Relaxed point defects in As2Te3 (C2/m)

Each is one defect in a periodic cell, named by the atoms that it adds and removes. Nearby atoms may have rearranged, and its site needn't be the most stable one. Unless it was free, the lattice is the bulk crystal's, which may come from another functional.

One interstitial B atom (As20BTe30, charge +3), relaxed in HSE06:
51
Lattice="-0.859 0 9.9575 7.312 -10.0561 0.0209 7.312 10.0561 0.0209" pbc="T T T"
Te 5.386 -6.001 0.307
Te 5.381 -2.04 0.313
Te 12.704 0.077 0.34
Te 5.384 1.934 0.323
Te 5.336 6.033 0.438
As 9.315 -4.022 1.057
As 2.872 -2.099 1.391
As 2.932 1.792 1.448
As 10.19 4.104 1.406
As 10.252 0.213 1.463
B 11.086 -4.024 2.076
Te 7.546 4.032 2.679
Te 7.543 8.027 2.681
Te 7.615 -8.021 2.917
Te 7.624 -0.028 2.916
Te 7.655 -4.022 3.052
Te 3.636 -4.026 3.327
Te 11.239 -2.12 3.297
Te 3.919 4.126 3.276
Te 3.667 -0.022 3.357
Te 10.985 2.03 3.372
As 1.205 -0.076 4.227
As 8.525 2.083 4.245
As 8.481 6.029 4.183
As 8.85 -6.15 4.396
As 8.861 -1.896 4.399
As 5.324 -6.019 5.809
As 5.317 -2.024 5.818
As 12.649 -0.042 5.844
As 5.327 2.047 5.828
As 5.288 6.03 5.872
Te 10.149 -0.048 6.527
Te 2.829 2.059 6.511
Te 2.842 -2.015 6.562
Te 10.16 4.028 6.58
Te 10.145 -4.023 6.67
Te 6.287 -8.041 7.287
Te 6.291 -4.023 7.303
Te 6.279 -0.006 7.297
Te 6.22 4.013 7.397
Te 6.222 8.048 7.397
As 3.572 -4.021 8.492
As 10.848 -1.975 8.621
As 3.615 -0.105 8.619
As 10.936 2.117 8.636
As 3.536 3.982 8.606
Te 8.202 -6.163 9.54
Te 8.203 -1.885 9.537
Te 1.102 -0.02 9.646
Te 8.403 6.03 9.621
Te 8.42 2.026 9.665

One interstitial B atom (As20BTe30, charge +2, atomic moments summing to 0.6 μB), relaxed in HSE06:
51
Lattice="-0.859 0 9.9575 7.312 -10.0561 0.0209 7.312 10.0561 0.0209" pbc="T T T"
Te 5.409 -5.995 0.314
Te 5.406 -2.046 0.323
Te 5.389 1.959 0.34
Te 12.708 0.052 0.359
Te 5.24 6.033 0.474
As 9.079 -4.022 1.057
As 2.903 -2.081 1.395
As 10.242 0.155 1.449
As 2.923 1.85 1.429
As 10.219 4.084 1.409
B 10.902 -4.023 2.022
Te 7.537 4.029 2.66
Te 7.535 8.028 2.667
Te 7.584 -8.021 2.875
Te 7.59 -0.033 2.873
Te 11.126 -2.145 3.288
Te 3.811 4.151 3.264
Te 3.629 -4.027 3.363
Te 7.454 -4.023 3.376
Te 3.654 0.006 3.354
Te 10.972 2.001 3.372
As 1.188 -0.06 4.198
As 8.506 2.062 4.212
As 8.463 6.026 4.166
As 8.77 -6.149 4.425
As 8.774 -1.903 4.426
As 5.36 -6.028 5.833
As 5.357 -2.009 5.831
As 12.698 -0.038 5.847
As 5.38 2.047 5.823
As 5.351 6.032 5.85
Te 2.889 2.035 6.54
Te 10.194 -4.024 6.632
Te 2.879 -2.003 6.563
Te 10.207 -0.023 6.559
Te 10.194 4.018 6.585
Te 6.337 -8.058 7.3
Te 6.324 -4.018 7.308
Te 6.329 0.015 7.304
Te 6.318 4.021 7.345
Te 6.322 8.039 7.347
As 3.596 -4.019 8.502
As 10.884 -1.976 8.608
As 3.634 -0.084 8.621
As 10.953 2.093 8.635
As 3.567 3.984 8.587
Te 8.289 -6.161 9.469
Te 8.294 -1.884 9.468
Te 1.123 -0.032 9.635
Te 8.428 6.03 9.631
Te 8.441 2.036 9.657

One interstitial B atom (As20BTe30, charge +1), relaxed in HSE06:
51
Lattice="-0.859 0 9.9575 7.312 -10.0561 0.0209 7.312 10.0561 0.0209" pbc="T T T"
Te 5.385 -5.977 0.34
Te 5.39 -2.069 0.333
Te 12.707 0.072 0.421
Te 5.405 1.941 0.39
Te 5.237 6.038 0.549
As 8.964 -4.028 0.993
As 2.876 -2.093 1.337
As 2.937 1.846 1.436
As 10.178 4.101 1.359
As 10.24 0.151 1.471
B 10.787 -4.024 1.977
Te 7.406 4.019 2.576
Te 7.415 8.051 2.582
Te 7.484 -8.047 2.791
Te 7.48 -0.007 2.78
Te 10.96 -2.165 3.299
Te 3.597 0.017 3.349
Te 3.653 4.179 3.282
Te 3.501 -4.024 3.372
Te 10.887 1.994 3.379
Te 7.159 -4.028 3.647
As 1.1 -0.065 4.121
As 8.391 2.072 4.141
As 8.314 6.032 4.069
As 8.586 -6.155 4.38
As 8.582 -1.896 4.373
As 5.559 -6.066 5.941
As 5.553 -1.98 5.938
As 12.768 -0.037 5.901
As 5.466 2.052 5.878
As 5.526 6.037 5.879
Te 3.041 -1.974 6.48
Te 10.36 3.977 6.499
Te 10.358 -4.017 6.627
Te 10.273 -0.041 6.625
Te 2.969 2.053 6.599
Te 6.409 -8.14 7.427
Te 6.43 -4.021 7.446
Te 6.41 0.091 7.42
Te 6.485 4.017 7.35
Te 6.477 8.053 7.353
As 3.684 -4.033 8.515
As 10.954 -2.014 8.623
As 3.639 -0.052 8.554
As 10.947 2.052 8.592
As 3.653 4.026 8.606
Te 8.395 -6.101 9.4
Te 8.383 -1.946 9.406
Te 1.126 -0.028 9.585
Te 8.434 2.031 9.61
Te 8.437 6.034 9.57
